Relaxed surfaces of Y3In (P63/mmc)

Miller indices refer to the conventional cell with roughly a = 6.8 Å, c = 5.5 Å. A slab's termination, or an adsorbate's site, needn't be the most stable one. Unless it was free, the lattice is the bulk crystal's, which may come from another functional.

A (10-10) slab (4 In and 12 Y atoms), relaxed in PBEsol:
16
Lattice="5.426 0 0 0 6.8402 0 0 0 25.3147" pbc="T T F"
Y 4.069 3.42 7.607
In 4.069 0 7.946
Y 1.356 1.674 8.663
Y 1.356 5.166 8.663
Y 4.069 1.667 10.701
Y 4.069 5.174 10.701
In 1.356 0 11.656
Y 1.356 3.42 11.716
Y 4.069 0 13.598
In 4.069 3.42 13.659
Y 1.356 1.754 14.614
Y 1.356 5.087 14.614
Y 4.069 1.746 16.652
Y 4.069 5.094 16.652
In 1.356 3.42 17.369
Y 1.356 0 17.707

A (0001) slab (4 In and 12 Y atoms), relaxed in PBEsol:
16
Lattice="6.8402 0 0 -3.4201 5.9238 0 0 0 23.439" pbc="T T F"
Y 1.752 1.012 7.585
Y 5.088 1.012 7.585
Y 3.42 3.901 7.585
In 0 3.949 7.771
Y 0 2.018 10.349
In 3.42 1.975 10.307
Y -1.672 4.915 10.349
Y 1.672 4.915 10.349
Y 1.748 1.009 13.09
Y 5.092 1.009 13.09
In 0 3.949 13.132
Y 3.42 3.905 13.09
In 3.42 1.975 15.668
Y 0 2.023 15.854
Y -1.668 4.912 15.854
Y 1.668 4.912 15.854

A (20-21) slab (8 In and 24 Y atoms), relaxed in PBEsol:
32
Lattice="6.8402 0 0 3.4201 12.3635 0 0 0 23.5948" pbc="T T F"
Y 6.84 4.755 7.631
Y 5.089 11.244 7.639
Y 8.592 11.244 7.639
In 3.42 5.026 7.909
Y 3.42 1.771 8.013
Y 5.11 7.738 8.084
Y 8.571 7.738 8.084
In 6.84 1.557 8.269
Y 1.664 3.609 10.248
Y 5.177 3.609 10.248
In 3.42 9.766 10.202
Y 6.84 9.708 10.268
In 6.84 6.433 10.631
Y 3.42 6.539 10.688
Y 1.661 0.209 10.758
Y 5.18 0.209 10.758
Y 5.18 8.403 12.837
Y 8.501 8.403 12.837
Y 3.42 2.072 12.907
In 6.84 2.178 12.963
Y 1.664 5.002 13.347
Y 5.177 5.002 13.347
Y 3.42 11.266 13.327
In 6.84 11.208 13.392
In 6.84 7.055 15.326
Y 1.731 0.873 15.511
Y 5.11 0.873 15.511
Y 3.42 6.841 15.582
In 3.42 3.585 15.686
Y 6.84 3.856 15.964
Y 5.172 9.73 15.956
Y 8.509 9.73 15.956

A (10-11) slab (6 In and 18 Y atoms), relaxed in PBEsol:
24
Lattice="6.8402 0 0 3.4201 8.0332 0 0 0 26.6845" pbc="T T F"
Y 5.093 5.276 7.779
Y 8.587 5.276 7.779
Y 3.42 0.009 8.873
In 3.42 7.647 9.103
Y 6.84 2.845 9.438
In 3.42 3.182 9.682
Y 5.135 5.592 11.051
Y 8.545 5.592 11.051
Y 1.659 0.961 11.622
Y 5.181 0.961 11.622
Y 3.42 3.523 12.997
In 6.84 3.493 12.99
In 3.42 6.799 13.695
Y 6.84 6.768 13.688
Y 1.659 1.298 15.063
Y 5.181 1.298 15.063
Y 5.125 4.7 15.634
Y 8.555 4.7 15.634
In 6.84 7.11 17.003
Y 3.42 7.447 17.247
In 6.84 2.644 17.581
Y 3.42 2.249 17.811
Y 5.167 5.016 18.906
Y 8.513 5.016 18.906

A (30-31) slab (12 In and 36 Y atoms), relaxed in PBEsol:
48
Lattice="6.8402 0 0 3.4201 17.3223 0 0 0 25.6387" pbc="T T F"
Y 3.42 2.425 7.691
Y 5.095 16.911 7.708
Y 8.586 16.911 7.708
In 6.84 2.318 7.94
Y 6.84 10.525 8.602
Y 5.111 13.541 8.657
Y 8.569 13.541 8.657
In 3.42 10.863 8.848
Y 3.42 7.716 9.351
Y 1.655 4.699 9.502
Y 5.185 4.699 9.502
In 6.84 7.506 9.71
Y 6.84 15.814 10.533
In 3.42 15.857 10.459
Y 1.663 1.412 10.557
Y 5.177 1.412 10.557
Y 5.184 9.812 11.387
Y 8.496 9.812 11.387
In 6.84 12.642 11.354
Y 3.42 12.746 11.4
In 6.84 3.69 12.311
Y 3.42 3.672 12.365
Y 1.667 6.56 12.36
Y 5.173 6.56 12.36
In 3.42 0.43 13.328
Y 6.84 0.448 13.273
Y 5.173 14.882 13.279
Y 8.507 14.882 13.279
Y 3.42 8.697 14.239
In 6.84 8.8 14.285
Y 5.184 11.631 14.252
Y 8.496 11.631 14.252
Y 1.757 2.709 15.081
Y 5.083 2.709 15.081
Y 6.84 5.628 15.105
In 3.42 5.585 15.18
In 6.84 13.936 15.929
Y 5.185 16.743 16.136
Y 8.496 16.743 16.136
Y 3.42 13.726 16.288
In 3.42 10.579 16.791
Y 1.729 7.902 16.982
Y 5.111 7.902 16.982
Y 6.84 10.918 17.036
In 3.42 1.802 17.698
Y 6.84 1.695 17.947
Y 1.746 4.532 17.931
Y 5.095 4.532 17.931

A (10-13) slab (12 In and 36 Y atoms), relaxed in PBEsol with the first 20 atoms held:
48
Lattice="6.8402 0 0 3.4201 18.5813 0 0 0 25.4113" pbc="T T F"
Y 5.069 13.126 10.842
Y 8.612 13.126 10.842
Y 1.771 2.959 11.11
Y 5.069 2.959 11.11
In 6.84 10.327 11.697
Y 3.42 10.395 11.676
Y 6.84 0.024 12.006
In 3.42 0.092 11.985
Y 1.649 7.46 12.572
Y 5.192 7.46 12.572
Y 5.069 15.874 12.839
Y 8.612 15.874 12.839
In 3.42 4.661 13.426
Y 6.84 4.729 13.406
Y 6.84 12.94 13.735
In 3.42 13.008 13.715
Y 1.771 1.795 14.302
Y 5.069 1.795 14.302
Y 5.192 10.209 14.569
Y 8.489 10.209 14.569
Y 5.072 14.387 7.764
Y 8.608 14.387 7.764
Y 6.84 3.207 8.268
Y 6.84 11.432 8.437
In 3.42 2.77 8.459
In 3.42 11.559 8.6
Y 1.704 0.103 8.952
Y 5.136 0.103 8.952
Y 1.656 8.645 9.339
Y 5.184 8.645 9.339
Y 3.42 5.668 9.986
In 3.42 15.98 10.012
Y 6.84 16.07 10.072
In 6.84 5.789 10.267
In 3.42 17.545 15.145
Y 3.42 7.264 15.339
In 6.84 7.355 15.399
Y 6.84 17.667 15.426
Y 5.076 14.69 16.073
Y 8.604 14.69 16.073
Y 1.704 4.65 16.459
Y 5.136 4.65 16.459
In 6.84 11.776 16.812
In 3.42 1.984 16.952
Y 3.42 11.902 16.974
Y 6.84 1.547 17.143
Y 1.652 8.948 17.648
Y 5.188 8.948 17.648

A (10-12) slab (10 In and 30 Y atoms), relaxed in PBEsol:
40
Lattice="6.8402 0 0 0 13.031 0 0 0 26.8699" pbc="T T F"
Y 3.42 11.222 7.66
In 0 10.825 7.928
Y 1.761 3.873 8.161
Y 5.079 3.873 8.161
Y 1.713 8.242 8.765
Y 5.127 8.242 8.765
Y 0 0.921 8.966
In 3.42 1.107 9.284
In 3.42 5.699 10.223
Y 0 5.811 10.297
Y 1.671 11.42 10.505
Y 5.17 11.42 10.505
Y 1.758 2.974 11.365
Y 5.082 2.974 11.365
In 0 8.681 11.73
Y 3.42 8.61 11.761
In 0 0.387 12.546
Y 3.42 0.42 12.64
Y 1.783 5.995 13.073
Y 5.057 5.995 13.073
Y 1.637 10.688 13.797
Y 5.203 10.688 13.797
Y 0 3.232 14.23
In 3.42 3.264 14.324
In 3.42 8.001 15.139
Y 0 8.073 15.109
Y 1.662 0.678 15.505
Y 5.178 0.678 15.505
Y 1.749 5.263 16.365
Y 5.091 5.263 16.365
Y 3.42 10.871 16.573
In 0 10.983 16.647
In 0 2.544 17.586
Y 3.42 2.73 17.904
Y 1.707 8.441 18.105
Y 5.133 8.441 18.105
Y 1.659 12.809 18.708
Y 5.181 12.809 18.708
In 3.42 5.857 18.941
Y 0 5.461 19.21
